Relaxed structures from a DFT study of Cu on W's site at the 1/2⟨111⟩ edge dislocation in W (Im-3m)

They can include metastable forms and reference structures, such as a clean host or a free molecule. Learned potentials proposed many of the starting structures, and made any amorphous part.

The defect in the dipole's cell (CuW608), relaxed in PBEsol with the first 428 atoms held:
609
Lattice="39.8148 0 0 0.4843 31.2347 -2.5757 0 0 7.7272" pbc="T T T"
W 0.711 15.689 -1.291
W 3.355 15.82 -1.294
W 16.659 15.759 -1.286
W 6.01 15.929 -1.294
W 14.012 15.882 -1.284
W 8.679 15.984 -1.291
W 11.351 15.967 -1.287
W 0.592 20.234 -1.29
W 3.272 20.339 -1.292
W 16.762 20.297 -1.286
W 5.967 20.417 -1.292
W 11.377 20.444 -1.288
W 14.076 20.389 -1.286
W 8.672 20.455 -1.29
W 0.388 24.712 -1.285
W 3.152 24.807 -1.289
W 16.925 24.777 -1.291
W 5.909 24.88 -1.291
W 8.663 24.918 -1.29
W 11.415 24.911 -1.289
W 14.168 24.861 -1.289
W 37.164 28.962 -1.287
W 40.011 29.091 -1.287
W 3.028 29.21 -1.289
W 17.08 29.177 -1.29
W 5.849 29.31 -1.29
W 14.257 29.289 -1.29
W 8.653 29.368 -1.291
W 11.45 29.361 -1.29
W 5.374 9.097 -0.057
W 7.901 9.272 -0.063
W 0.574 0.068 -0.001
W 17.627 0.074 -0.002
W 3.426 0.197 -0.001
W 14.772 0.211 -0.003
W 6.273 0.311 -0.003
W 11.928 0.324 0
W 9.102 0.365 -0.002
W 26.237 4.12 -0.001
W 29.012 4.095 0
W 31.789 4.123 0.001
W 23.455 4.192 0
W 34.573 4.195 0
W 20.657 4.295 0.002
W 37.372 4.295 -0.003
W 0.37 4.408 -0.006
W 17.84 4.415 0.005
W 3.21 4.536 -0.01
W 14.991 4.553 0.006
W 6.105 4.687 -0.01
W 12.079 4.715 -0.001
W 9.093 4.819 0
W 23.569 8.638 -0.002
W 26.292 8.576 -0.002
W 29.019 8.553 -0.001
W 31.748 8.574 0.001
W 34.474 8.634 0.002
W 20.855 8.729 0.001
W 37.193 8.722 -0.002
W 18.154 8.838 0.008
W 39.901 8.827 -0.008
W 2.76 8.949 -0.023
W 15.489 8.968 0.026
W 10.375 9.293 0.041
W 37.052 13.234 0.002
W 21.007 13.252 -0.003
W 18.364 13.384 -0.001
W 39.701 13.363 0
W 2.523 13.502 -0.004
W 15.731 13.528 0.002
W 5.157 13.643 -0.005
W 7.801 13.742 -0.004
W 13.098 13.666 0.002
W 10.452 13.753 0
W 39.592 17.923 -0.003
W 2.43 18.047 -0.005
W 5.097 18.148 -0.005
W 15.82 18.071 0.002
W 7.779 18.21 -0.003
W 10.468 18.217 0
W 13.151 18.166 0.002
W 39.41 22.452 0.003
W 2.308 22.552 -0.002
W 5.031 22.632 -0.004
W 15.933 22.578 -0.001
W 7.758 22.681 -0.003
W 10.486 22.687 -0.001
W 13.212 22.651 0
W 39.164 26.873 0.003
W 2.158 26.983 0
W 16.072 27.02 -0.002
W 4.952 27.076 -0.002
W 7.733 27.134 -0.003
W 10.508 27.145 -0.002
W 13.285 27.104 -0.001
W 21.919 31.124 0
W 36.119 31.087 -0.002
W 38.972 31.217 -0.001
W 12.895 9.13 0.063
W 7.845 6.914 1.249
W 25.276 1.925 1.288
W 28.078 1.872 1.288
W 30.875 1.887 1.288
W 22.458 2.027 1.288
W 33.685 1.962 1.288
W 36.509 2.071 1.286
W 19.623 2.152 1.289
W 39.346 2.193 1.285
W 2.385 2.325 1.284
W 16.77 2.29 1.288
W 13.895 2.44 1.286
W 5.261 2.468 1.286
W 8.141 2.579 1.282
W 11.014 2.568 1.288
W 28.098 6.325 1.287
W 30.85 6.332 1.288
W 22.591 6.436 1.289
W 25.346 6.362 1.287
W 33.605 6.383 1.288
W 19.829 6.534 1.292
W 36.365 6.465 1.286
W 17.058 6.646 1.3
W 39.13 6.564 1.281
W 2.091 6.674 1.271
W 4.908 6.789 1.259
W 14.248 6.765 1.31
W 11.331 6.902 1.325
W 25.418 10.831 1.284
W 28.12 10.79 1.286
W 30.826 10.796 1.288
W 33.528 10.847 1.29
W 22.728 10.913 1.284
W 36.219 10.936 1.29
W 20.054 11.022 1.287
W 38.894 11.047 1.287
W 17.401 11.149 1.293
W 1.731 11.175 1.279
W 4.355 11.326 1.27
W 14.775 11.3 1.302
W 6.958 11.479 1.267
W 9.565 11.543 1.288
W 12.173 11.461 1.306
W 38.766 15.598 1.287
W 1.592 15.734 1.284
W 17.539 15.714 1.289
W 14.896 15.844 1.292
W 4.239 15.86 1.281
W 12.24 15.945 1.29
W 6.899 15.955 1.283
W 9.57 15.986 1.287
W 1.483 20.271 1.284
W 4.169 20.369 1.283
W 6.868 20.435 1.285
W 12.278 20.431 1.289
W 14.973 20.361 1.29
W 9.574 20.457 1.287
W 1.309 24.746 1.289
W 4.072 24.835 1.286
W 15.086 24.836 1.286
W 6.828 24.898 1.285
W 9.58 24.921 1.286
W 12.332 24.899 1.287
W 38.115 29.006 1.289
W 1.141 29.131 1.288
W 18.025 29.135 1.285
W 3.97 29.246 1.286
W 6.786 29.336 1.285
W 12.383 29.343 1.285
W 15.196 29.255 1.286
W 9.586 29.374 1.285
W 3.644 8.994 2.544
W 6.228 9.16 2.504
W 8.746 9.3 2.54
W 18.579 0.028 2.575
W 1.525 0.112 2.575
W 4.377 0.238 2.574
W 15.724 0.166 2.573
W 7.218 0.338 2.571
W 12.874 0.291 2.574
W 10.042 0.362 2.574
W 27.163 4.106 2.575
W 29.937 4.099 2.576
W 32.716 4.143 2.576
W 24.384 4.164 2.575
W 35.505 4.226 2.575
W 21.591 4.258 2.577
W 38.308 4.331 2.572
W 1.313 4.449 2.568
W 18.781 4.373 2.579
W 15.946 4.505 2.583
W 4.167 4.583 2.566
W 7.089 4.737 2.574
W 13.058 4.661 2.581
W 10.076 4.81 2.566
W 24.476 8.614 2.573
W 27.2 8.563 2.574
W 29.928 8.555 2.576
W 32.656 8.59 2.577
W 21.758 8.696 2.575
W 35.381 8.661 2.577
W 19.052 8.8 2.581
W 38.098 8.755 2.572
W 0.982 8.865 2.564
W 16.375 8.921 2.593
W 13.754 9.07 2.625
W 11.222 9.255 2.642
W 35.28 13.158 2.579
W 19.244 13.339 2.574
W 37.936 13.276 2.577
W 0.766 13.408 2.574
W 16.608 13.479 2.577
W 3.401 13.55 2.571
W 13.976 13.623 2.578
W 6.037 13.683 2.571
W 11.336 13.732 2.577
W 8.685 13.758 2.573
W 0.66 17.966 2.572
W 16.705 18.033 2.577
W 3.317 18.084 2.57
W 14.043 18.138 2.578
W 5.99 18.174 2.571
W 8.675 18.219 2.573
W 11.364 18.205 2.576
W 0.498 22.487 2.577
W 16.838 22.548 2.574
W 3.215 22.581 2.572
W 14.12 22.63 2.576
W 5.939 22.653 2.572
W 8.667 22.688 2.573
W 11.395 22.68 2.575
W 40.102 26.911 2.577
W 3.09 27.016 2.574
W 17.005 26.986 2.572
W 5.88 27.1 2.573
W 8.658 27.144 2.573
W 11.433 27.137 2.574
W 14.212 27.08 2.574
W 34.218 31.004 2.575
W 37.07 31.13 2.574
W 20.015 31.216 2.575
W 3.022 6.712 3.841
W 5.87 6.835 3.829
W 5.223 11.382 3.842
W 7.826 11.514 3.846
W 26.212 1.9 3.864
W 29.01 1.869 3.864
W 31.81 1.906 3.864
W 23.399 1.989 3.863
W 34.625 1.996 3.863
W 20.57 2.109 3.864
W 37.454 2.111 3.861
W 0.48 2.236 3.86
W 17.724 2.243 3.864
W 3.342 2.372 3.86
W 14.856 2.39 3.862
W 6.223 2.512 3.862
W 11.973 2.532 3.86
W 9.099 2.584 3.859
W 26.263 6.345 3.862
W 29.015 6.322 3.863
W 31.768 6.345 3.864
W 23.51 6.408 3.863
W 34.524 6.407 3.863
W 20.75 6.499 3.866
W 37.286 6.497 3.86
W 0.238 6.599 3.854
W 17.984 6.607 3.872
W 15.193 6.724 3.884
W 8.96 6.919 3.85
W 12.319 6.864 3.899
W 26.318 10.813 3.861
W 29.022 10.786 3.862
W 31.728 10.808 3.864
W 23.624 10.882 3.859
W 34.427 10.874 3.866
W 20.943 10.983 3.861
W 37.113 10.971 3.865
W 18.283 11.105 3.866
W 39.78 11.088 3.86
W 2.609 11.222 3.852
W 15.648 11.246 3.874
W 13.041 11.413 3.883
W 10.437 11.53 3.874
W 39.646 15.643 3.862
W 18.419 15.668 3.863
W 2.473 15.778 3.858
W 15.778 15.802 3.867
W 5.124 15.897 3.857
W 13.127 15.916 3.867
W 7.788 15.974 3.86
W 10.46 15.981 3.864
W 39.518 20.195 3.863
W 2.377 20.306 3.859
W 15.868 20.331 3.865
W 5.068 20.395 3.859
W 7.77 20.447 3.861
W 13.178 20.412 3.865
W 10.476 20.453 3.863
W 39.28 24.678 3.868
W 2.231 24.778 3.863
W 16.005 24.808 3.861
W 4.99 24.859 3.861
W 7.746 24.911 3.861
W 10.498 24.919 3.862
W 13.25 24.882 3.862
W 39.063 29.049 3.864
W 18.971 29.092 3.86
W 2.086 29.171 3.863
W 16.137 29.217 3.861
W 4.91 29.28 3.861
W 13.319 29.319 3.861
W 7.72 29.356 3.861
W 10.518 29.371 3.861
W 16.676 0.12 5.149
W 5.325 0.277 5.149
W 13.822 0.253 5.149
W 8.161 0.356 5.148
W 36.438 4.259 5.149
W 39.246 4.369 5.146
W 2.259 4.491 5.142
W 5.133 4.634 5.141
W 11.078 4.768 5.137
W 25.384 8.593 5.149
W 39.001 8.79 5.146
W 1.873 8.905 5.135
W 4.513 9.043 5.108
W 7.064 9.223 5.073
W 20.125 13.295 5.148
W 1.645 13.455 5.149
W 4.278 13.598 5.146
W 6.918 13.717 5.147
W 38.711 17.879 5.149
W 1.544 18.008 5.147
W 4.206 18.118 5.146
W 6.884 18.195 5.147
W 4.122 22.608 5.147
W 6.848 22.669 5.148
W 17.939 26.949 5.147
W 6.806 27.119 5.148
W 9.583 27.148 5.149
W 15.141 27.052 5.149
W 39.438 0.025 5.15
W 2.475 0.155 5.151
W 10.984 0.347 5.151
W 25.311 4.14 5.151
W 28.088 4.098 5.151
W 30.863 4.108 5.152
W 22.524 4.224 5.152
W 33.644 4.167 5.151
W 19.72 4.334 5.154
W 16.896 4.459 5.158
W 14.028 4.606 5.156
W 8.095 4.783 5.159
W 28.11 8.556 5.15
W 30.838 8.562 5.152
W 33.565 8.611 5.153
W 22.663 8.666 5.15
W 36.287 8.69 5.151
W 19.952 8.763 5.154
W 17.263 8.878 5.163
W 14.616 9.017 5.187
W 12.057 9.2 5.225
W 9.556 9.3 5.156
W 36.167 13.195 5.154
W 38.819 13.319 5.152
W 17.486 13.431 5.151
W 14.854 13.577 5.154
W 12.218 13.703 5.154
W 9.568 13.762 5.15
W 17.589 17.992 5.153
W 14.932 18.106 5.154
W 9.572 18.221 5.15
W 12.259 18.189 5.153
W 1.403 22.52 5.151
W 15.027 22.606 5.151
W 9.577 22.69 5.15
W 12.304 22.668 5.151
W 38.225 26.834 5.155
W 1.223 26.947 5.152
W 4.022 27.047 5.15
W 12.358 27.123 5.15
W 35.168 31.045 5.15
W 20.968 31.17 5.151
W 38.021 31.173 5.15
W 27.145 1.883 6.44
W 29.943 1.875 6.44
W 32.746 1.932 6.439
W 24.338 1.955 6.439
W 35.567 2.032 6.438
W 21.515 2.067 6.44
W 18.675 2.197 6.44
W 38.399 2.151 6.436
W 1.431 2.28 6.436
W 15.814 2.339 6.439
W 4.301 2.42 6.437
W 12.933 2.49 6.436
W 7.182 2.55 6.436
W 10.057 2.582 6.439
W 27.181 6.332 6.438
W 29.933 6.325 6.439
W 24.428 6.383 6.439
W 32.686 6.362 6.44
W 35.444 6.435 6.438
W 21.671 6.467 6.441
W 38.208 6.53 6.435
W 1.163 6.636 6.426
W 18.907 6.569 6.446
W 3.961 6.749 6.413
W 6.849 6.882 6.393
W 27.219 10.799 6.437
W 29.924 10.788 6.439
W 32.629 10.825 6.441
W 21.835 10.947 6.436
W 24.52 10.855 6.435
W 35.324 10.903 6.442
W 38.005 11.008 6.439
W 0.849 11.131 6.433
W 19.167 11.063 6.44
W 16.523 11.196 6.447
W 3.483 11.273 6.424
W 6.089 11.435 6.417
W 8.694 11.537 6.429
W 37.886 15.553 6.44
W 16.128 6.685 6.456
W 13.293 6.811 6.466
W 10.273 6.922 6.451
W 13.906 11.357 6.457
W 11.304 11.501 6.455
W 27.277 19.741 -1.298
W 29.867 19.727 -1.285
W 32.477 19.834 -1.265
W 24.68 19.877 -1.315
W 22.071 20.046 -1.3
W 35.093 19.984 -1.274
W 37.738 20.114 -1.283
W 19.427 20.182 -1.291
W 28.572 24.243 -1.31
W 25.336 24.405 -1.328
W 34.638 24.494 -1.262
W 22.483 24.555 -1.309
W 37.432 24.604 -1.276
W 19.694 24.676 -1.298
W 28.549 28.647 -1.286
W 25.682 28.731 -1.291
W 31.421 28.701 -1.285
W 34.302 28.829 -1.286
W 22.796 28.895 -1.289
W 19.926 29.044 -1.291
W 31.766 24.381 -1.236
W 26.516 22.016 -0.119
W 29.025 13.025 0
W 23.664 13.136 -0.005
W 26.338 13.054 -0.003
W 31.712 13.052 0.003
W 34.389 13.129 0.003
W 26.374 17.533 -0.005
W 29.025 17.488 0.001
W 31.667 17.544 0.005
W 23.739 17.664 -0.007
W 34.307 17.658 0.006
W 21.108 17.811 -0.003
W 36.944 17.793 0.001
W 18.471 17.948 0.001
W 28.979 21.952 0
W 23.973 22.217 -0.044
W 34.051 22.211 0.037
W 36.709 22.339 0.015
W 21.332 22.365 -0.018
W 18.646 22.482 -0.004
W 27.562 26.426 -0.003
W 30.527 26.465 -0.002
W 24.6 26.615 -0.007
W 33.477 26.62 0.011
W 21.716 26.78 -0.009
W 36.341 26.752 0.009
W 18.881 26.91 -0.005
W 27.613 30.888 -0.001
W 30.434 30.887 0.002
W 24.78 30.981 -0.002
W 33.272 30.969 0.001
W 31.481 22.041 0.09
W 25.467 15.323 1.283
W 28.135 15.263 1.287
W 30.808 15.275 1.291
W 22.817 15.439 1.283
W 33.47 15.355 1.293
W 36.121 15.47 1.291
W 20.177 15.575 1.286
W 28.146 19.706 1.283
W 25.542 19.819 1.265
W 30.747 19.752 1.312
W 33.349 19.879 1.311
W 22.943 19.991 1.272
W 35.972 20.029 1.299
W 20.311 20.139 1.282
W 38.625 20.155 1.29
W 17.653 20.261 1.289
W 26.327 24.349 1.254
W 29.741 24.304 1.327
W 32.741 24.419 1.324
W 23.427 24.513 1.262
W 35.575 24.531 1.31
W 20.621 24.637 1.275
W 38.357 24.64 1.296
W 17.849 24.746 1.283
W 29.503 28.649 1.293
W 26.641 28.688 1.284
W 32.379 28.738 1.287
W 23.76 28.837 1.287
W 35.259 28.874 1.29
W 20.88 28.997 1.286
W 27.342 21.958 2.503
W 24.833 22.156 2.515
W 27.234 13.039 2.573
W 29.922 13.027 2.576
W 24.554 13.104 2.571
W 32.607 13.072 2.579
W 21.891 13.21 2.571
W 27.255 17.509 2.573
W 29.907 17.491 2.579
W 24.62 17.619 2.572
W 32.548 17.579 2.583
W 35.186 17.704 2.582
W 21.986 17.761 2.571
W 37.826 17.837 2.576
W 19.352 17.905 2.576
W 32.32 22.111 2.646
W 22.222 22.32 2.555
W 34.929 22.255 2.606
W 19.545 22.446 2.568
W 37.604 22.376 2.586
W 28.551 26.405 2.581
W 25.59 26.54 2.574
W 31.533 26.523 2.58
W 22.669 26.73 2.567
W 34.439 26.668 2.587
W 37.285 26.793 2.583
W 19.821 26.869 2.57
W 25.728 30.942 2.573
W 28.555 30.875 2.576
W 31.378 30.907 2.578
W 22.878 31.071 2.575
W 29.797 21.954 2.69
W 23.816 19.936 3.846
W 24.372 24.47 3.832
W 21.55 24.597 3.848
W 26.356 15.295 3.859
W 29.025 15.26 3.864
W 31.696 15.298 3.867
W 23.699 15.397 3.857
W 34.354 15.391 3.868
W 21.056 15.529 3.86
W 37.002 15.513 3.865
W 29.017 19.707 3.872
W 26.428 19.789 3.862
W 31.613 19.79 3.895
W 34.218 19.936 3.883
W 21.194 20.095 3.855
W 36.855 20.072 3.872
W 18.542 20.222 3.862
W 27.384 24.244 3.863
W 30.814 24.339 3.915
W 33.701 24.46 3.895
W 36.507 24.567 3.88
W 18.771 24.711 3.857
W 27.594 28.661 3.86
W 30.461 28.664 3.869
W 24.72 28.785 3.861
W 33.342 28.783 3.865
W 21.837 28.947 3.862
W 36.215 28.92 3.866
W 25.446 13.078 5.147
W 22.777 13.172 5.147
W 25.493 17.57 5.145
W 22.862 17.712 5.145
Cu 28.148 21.886 5.095
W 25.713 22.117 5.058
W 23.114 22.272 5.12
W 20.445 22.406 5.14
W 17.744 22.516 5.148
W 29.54 26.423 5.147
W 26.569 26.481 5.149
W 23.633 26.675 5.144
W 20.766 26.826 5.144
W 26.672 30.911 5.149
W 28.13 13.028 5.15
W 30.818 13.037 5.153
W 33.499 13.098 5.154
W 28.139 17.488 5.151
W 30.79 17.509 5.157
W 33.429 17.616 5.158
W 36.066 17.749 5.155
W 20.231 17.859 5.151
W 33.159 22.168 5.204
W 35.811 22.299 5.173
W 38.502 22.413 5.158
W 32.509 26.573 5.165
W 35.392 26.71 5.162
W 29.493 30.876 5.153
W 32.323 30.934 5.153
W 23.831 31.024 5.151
W 30.591 22.023 5.258
W 27.246 15.276 6.437
W 29.917 15.263 6.442
W 32.584 15.324 6.445
W 24.583 15.358 6.434
W 35.238 15.43 6.443
W 21.936 15.484 6.435
W 19.297 15.621 6.438
